Relaxed point defects in MgGa2Rh3 (P-3m1)

Each is one defect in a periodic cell, named by the atoms that it adds and removes. Nearby atoms may have rearranged, and its site needn't be the most stable one. Unless it was free, the lattice is the bulk crystal's, which may come from another functional.

One Ga vacancy (Ga23Mg12Rh36), relaxed in r2SCAN:
71
Lattice="8.5408 0 -5.2157 -4.2704 7.3966 -5.2157 4.2704 7.3966 5.2157" pbc="T T T"
Rh 6.387 3.71 -7.825
Rh -0.013 7.398 -7.809
Rh 4.265 7.374 -7.816
Ga 4.266 4.955 -6.885
Ga 2.18 8.662 -6.918
Ga 6.355 8.652 -6.918
Rh 2.115 6.174 -6.158
Rh 6.411 6.164 -6.16
Rh 4.27 9.862 -6.148
Mg 8.535 0.051 -5.191
Mg 2.133 3.706 -5.216
Mg 6.453 3.678 -5.191
Mg -0.023 7.404 -5.203
Mg 4.269 7.399 -5.22
Mg 8.546 7.373 -5.203
Mg 6.404 11.092 -5.22
Rh 6.4 1.237 -4.258
Rh -0.007 4.929 -4.261
Rh 4.275 4.938 -4.284
Rh 8.547 4.933 -4.258
Rh -2.136 8.623 -4.258
Rh 2.126 8.625 -4.269
Rh 6.414 8.624 -4.269
Rh 4.271 12.338 -4.269
Rh 8.532 12.329 -4.284
Ga 4.283 2.47 -3.552
Ga -2.145 6.172 -3.552
Ga 2.136 6.163 -3.553
Ga 6.419 6.157 -3.554
Ga -0.012 9.854 -3.554
Ga 4.27 9.862 -3.576
Ga 8.541 9.863 -3.553
Ga 6.405 13.575 -3.554
Rh 2.155 3.708 -2.609
Rh 6.389 3.715 -2.6
Rh 0.005 7.385 -2.593
Rh 4.278 7.398 -2.611
Rh 8.548 7.407 -2.593
Rh -2.113 11.101 -2.6
Rh 2.133 11.087 -2.611
Rh 6.4 11.101 -2.611
Ga 4.293 4.923 -1.67
Ga 8.546 4.876 -1.703
Ga 2.137 8.62 -1.662
Ga 6.413 8.635 -1.662
Ga -0.018 12.312 -1.67
Ga 4.261 12.331 -1.662
Ga 2.128 1.233 -1.647
Ga 0.003 4.925 -1.647
Ga 10.68 8.636 -1.647
Rh 0 2.466 -1.005
Rh 4.27 9.862 -0.952
Rh 4.268 2.461 -0.944
Rh 2.153 6.154 -0.949
Rh 6.424 6.177 -0.942
Rh 10.673 6.168 -0.944
Rh 0.002 9.84 -0.942
Rh 8.541 9.882 -0.949
Rh 2.118 13.55 -0.949
Mg 2.094 3.667 0.025
Mg 6.409 3.698 -0.005
Mg 4.279 7.395 0
Mg 8.559 7.413 0.013
Mg 2.13 11.089 0
Rh 4.274 4.923 0.932
Rh 2.14 8.624 0.955
Rh 6.408 8.637 0.955
Ga 2.133 6.151 1.664
Ga 6.405 6.163 1.662
Ga 4.27 9.862 1.67
Rh 4.269 7.375 2.607
